Relaxed structures from a DFT study of atomic N adsorbed on Mo(110), with half a layer of O in threefold hollows (2×1)

They can include metastable forms and reference structures, such as a clean host or a free molecule. Learned potentials proposed many of the starting structures, and made any amorphous part.

A slab (Mo64NO8), relaxed in r2SCAN+rVV10 with the first 32 atoms held:
73
Lattice="10.8912 0 0 -3.6304 10.2683 0 0 0 25" pbc="T T F"
Mo 0.908 1.284 5
Mo 3.63 1.284 5
Mo 6.353 1.284 5
Mo 9.076 1.284 5
Mo 0 3.851 5
Mo 2.723 3.851 5
Mo 5.446 3.851 5
Mo 8.168 3.851 5
Mo -0.908 6.418 5
Mo 1.815 6.418 5
Mo 4.538 6.418 5
Mo 7.261 6.418 5
Mo -1.815 8.985 5
Mo 0.908 8.985 5
Mo 3.63 8.985 5
Mo 6.353 8.985 5
Mo 0 0 7.223
Mo 2.723 0 7.223
Mo 5.446 0 7.223
Mo 8.168 0 7.223
Mo -0.908 2.567 7.223
Mo 1.815 2.567 7.223
Mo 4.538 2.567 7.223
Mo 7.261 2.567 7.223
Mo -1.815 5.134 7.223
Mo 0.908 5.134 7.223
Mo 3.63 5.134 7.223
Mo 6.353 5.134 7.223
Mo -2.723 7.701 7.223
Mo 0 7.701 7.223
Mo 2.723 7.701 7.223
Mo 5.446 7.701 7.223
Mo 3.614 1.294 9.425
Mo 9.055 1.309 9.428
Mo 0.026 3.897 9.449
Mo 2.716 3.873 9.419
Mo 1.804 6.43 9.414
Mo 7.251 6.431 9.443
Mo 0.869 8.996 9.414
Mo 6.315 8.999 9.444
Mo 0.887 1.31 9.487
Mo 6.359 1.273 9.515
Mo 5.456 3.841 9.465
Mo 8.162 3.838 9.458
Mo -0.922 6.44 9.483
Mo 4.541 6.416 9.488
Mo -1.845 9.008 9.485
Mo 3.612 8.968 9.463
Mo 5.279 0.05 11.632
Mo 10.682 0.075 11.623
Mo 4.465 2.633 11.587
Mo 3.567 5.181 11.627
Mo 9.007 5.224 11.646
Mo 2.568 7.735 11.603
Mo 1.878 2.559 11.684
Mo -0.832 2.91 11.688
Mo 6.408 5.063 11.674
Mo 0.972 5.193 11.683
Mo 5.451 7.604 11.709
Mo -0.009 7.691 11.693
Mo 8.039 7.846 11.656
Mo 4.396 10.028 11.74
Mo -0.955 10.251 11.685
Mo 7.433 2.422 11.867
N 9.103 1.353 12.371
O 1.273 0.942 12.774
O 5.951 3.391 12.755
O 4.972 5.963 12.82
O -0.504 6.084 12.824
O -1.443 8.637 12.832
O 6.614 0.761 12.88
O 0.586 3.607 12.881
O 3.969 8.443 12.862

A slab (Mo64NO8), relaxed in rev-vdW-DF2 with the first 32 atoms held:
73
Lattice="10.9054 0 0 -3.6351 10.2817 0 0 0 25.0325" pbc="T T F"
Mo 0.909 1.286 5.006
Mo 3.635 1.286 5.006
Mo 6.361 1.286 5.006
Mo 9.088 1.286 5.006
Mo 0 3.856 5.006
Mo 2.727 3.856 5.006
Mo 5.453 3.856 5.006
Mo 8.179 3.856 5.006
Mo -0.909 6.426 5.006
Mo 1.817 6.426 5.006
Mo 4.544 6.426 5.006
Mo 7.27 6.426 5.006
Mo -1.817 8.997 5.006
Mo 0.909 8.997 5.006
Mo 3.635 8.997 5.006
Mo 6.361 8.997 5.006
Mo 0 0 7.232
Mo 2.727 0 7.232
Mo 5.453 0 7.232
Mo 8.179 0 7.232
Mo -0.909 2.57 7.232
Mo 1.817 2.57 7.232
Mo 4.544 2.57 7.232
Mo 7.27 2.57 7.232
Mo -1.817 5.141 7.232
Mo 0.909 5.141 7.232
Mo 3.635 5.141 7.232
Mo 6.361 5.141 7.232
Mo -2.727 7.711 7.232
Mo 0 7.711 7.232
Mo 2.727 7.711 7.232
Mo 5.453 7.711 7.232
Mo 3.618 1.296 9.436
Mo 9.066 1.312 9.444
Mo 2.718 3.88 9.428
Mo 1.805 6.439 9.423
Mo 0.868 9.01 9.425
Mo 0.889 1.311 9.499
Mo 6.366 1.276 9.532
Mo 5.462 3.845 9.476
Mo 8.171 3.846 9.471
Mo 0.025 3.902 9.458
Mo -0.925 6.45 9.495
Mo 4.544 6.424 9.499
Mo 7.257 6.44 9.453
Mo -1.85 9.019 9.496
Mo 3.616 8.979 9.471
Mo 6.321 9.011 9.456
Mo 5.276 0.053 11.648
Mo 10.697 0.093 11.638
Mo 4.469 2.645 11.602
Mo 3.57 5.191 11.641
Mo 2.568 7.751 11.616
Mo 1.875 2.57 11.694
Mo -0.835 2.929 11.701
Mo 6.408 5.072 11.684
Mo 0.965 5.206 11.691
Mo 9.011 5.246 11.664
Mo 5.451 7.62 11.719
Mo -0.02 7.709 11.701
Mo 8.044 7.855 11.671
Mo 4.384 10.046 11.748
Mo -0.966 10.268 11.696
Mo 7.436 2.429 11.879
N 9.114 1.351 12.365
O 1.281 0.947 12.801
O 5.958 3.398 12.783
O 4.983 5.974 12.842
O -0.496 6.097 12.848
O 6.619 0.767 12.904
O 0.597 3.616 12.906
O 3.976 8.453 12.887
O -1.446 8.65 12.855

A slab (Mo64NO8), relaxed in vdW-DF2 with the first 32 atoms held:
73
Lattice="11.1831 0 0 -3.7277 10.5435 0 0 0 25.67" pbc="T T F"
Mo 0.932 1.318 5.134
Mo 3.727 1.318 5.134
Mo 6.523 1.318 5.134
Mo 9.319 1.318 5.134
Mo 0 3.954 5.134
Mo 2.796 3.954 5.134
Mo 5.592 3.954 5.134
Mo 8.387 3.954 5.134
Mo -0.932 6.59 5.134
Mo 1.864 6.59 5.134
Mo 4.66 6.59 5.134
Mo 7.456 6.59 5.134
Mo -1.864 9.226 5.134
Mo 0.932 9.226 5.134
Mo 3.727 9.226 5.134
Mo 6.523 9.226 5.134
Mo 0 0 7.417
Mo 2.796 0 7.417
Mo 5.592 0 7.417
Mo 8.387 0 7.417
Mo -0.932 2.636 7.417
Mo 1.864 2.636 7.417
Mo 4.66 2.636 7.417
Mo 7.456 2.636 7.417
Mo -1.864 5.272 7.417
Mo 0.932 5.272 7.417
Mo 3.727 5.272 7.417
Mo 6.523 5.272 7.417
Mo -2.796 7.907 7.417
Mo 0 7.907 7.417
Mo 2.796 7.907 7.417
Mo 5.592 7.907 7.417
Mo 0.917 1.342 9.737
Mo 3.711 1.331 9.676
Mo 9.3 1.347 9.673
Mo 5.603 3.947 9.716
Mo 8.377 3.939 9.715
Mo 0.028 3.999 9.709
Mo 2.786 3.981 9.67
Mo -0.946 6.61 9.74
Mo 1.852 6.605 9.665
Mo 4.664 6.589 9.745
Mo 7.446 6.608 9.7
Mo -1.891 9.249 9.741
Mo 0.891 9.24 9.665
Mo 3.713 9.212 9.723
Mo 6.481 9.239 9.693
Mo 6.531 1.31 9.779
Mo 5.402 0.055 11.947
Mo 10.954 0.059 11.93
Mo 4.566 2.71 11.893
Mo 3.647 5.327 11.941
Mo 2.616 7.949 11.915
Mo 1.939 2.626 11.993
Mo -0.869 3.008 12.019
Mo 6.591 5.193 11.987
Mo 1.016 5.329 11.998
Mo 9.234 5.357 11.966
Mo 5.606 7.802 12.027
Mo 0.001 7.892 12.006
Mo 8.231 8.075 11.976
Mo -0.968 10.521 11.996
Mo 4.521 10.286 12.067
Mo 7.629 2.487 12.189
N 9.34 1.398 12.662
O 1.305 0.961 13.082
O 6.11 3.474 13.079
O 5.107 6.114 13.145
O -0.519 6.243 13.146
O 6.778 0.769 13.21
O 0.607 3.7 13.213
O 4.07 8.663 13.192
O -1.478 8.862 13.156

A slab (Mo64NO8), relaxed in RPBE with the first 32 atoms held:
73
Lattice="10.9969 0 0 -3.6656 10.3679 0 0 0 25.2425" pbc="T T F"
Mo 0.917 1.297 5.048
Mo 3.665 1.297 5.048
Mo 6.415 1.297 5.048
Mo 9.164 1.297 5.048
Mo 0 3.888 5.048
Mo 2.749 3.888 5.048
Mo 5.499 3.888 5.048
Mo 8.247 3.888 5.048
Mo -0.917 6.48 5.048
Mo 1.833 6.48 5.048
Mo 4.582 6.48 5.048
Mo 7.331 6.48 5.048
Mo -1.833 9.072 5.048
Mo 0.917 9.072 5.048
Mo 3.665 9.072 5.048
Mo 6.415 9.072 5.048
Mo 0 0 7.293
Mo 2.749 0 7.293
Mo 5.499 0 7.293
Mo 8.247 0 7.293
Mo -0.917 2.592 7.293
Mo 1.833 2.592 7.293
Mo 4.582 2.592 7.293
Mo 7.331 2.592 7.293
Mo -1.833 5.184 7.293
Mo 0.917 5.184 7.293
Mo 3.665 5.184 7.293
Mo 6.415 5.184 7.293
Mo -2.749 7.776 7.293
Mo 0 7.776 7.293
Mo 2.749 7.776 7.293
Mo 5.499 7.776 7.293
Mo 3.649 1.308 9.518
Mo 9.141 1.323 9.52
Mo 0.026 3.934 9.54
Mo 2.74 3.913 9.509
Mo 1.82 6.493 9.506
Mo 7.319 6.494 9.535
Mo 0.875 9.084 9.505
Mo 6.373 9.089 9.538
Mo 0.897 1.323 9.58
Mo 6.421 1.285 9.611
Mo 5.508 3.878 9.556
Mo 8.24 3.877 9.552
Mo -0.932 6.503 9.576
Mo 4.585 6.479 9.58
Mo -1.864 9.095 9.577
Mo 3.646 9.055 9.554
Mo 5.327 0.052 11.742
Mo 10.785 0.096 11.733
Mo 4.511 2.671 11.692
Mo 3.602 5.234 11.734
Mo 2.592 7.817 11.71
Mo 1.892 2.586 11.792
Mo -0.843 2.943 11.799
Mo 6.464 5.111 11.782
Mo 0.974 5.242 11.791
Mo 9.093 5.282 11.755
Mo 5.497 7.679 11.817
Mo -0.017 7.765 11.801
Mo 8.114 7.927 11.762
Mo -0.971 10.348 11.794
Mo 4.428 10.129 11.852
Mo 7.5 2.442 11.98
N 9.186 1.366 12.483
O 1.307 0.948 12.91
O 6.019 3.42 12.89
O 5.028 6.017 12.948
O 6.671 0.758 13.017
O 0.598 3.636 13.011
O -0.499 6.139 12.955
O 4.015 8.522 12.992
O -1.456 8.714 12.961
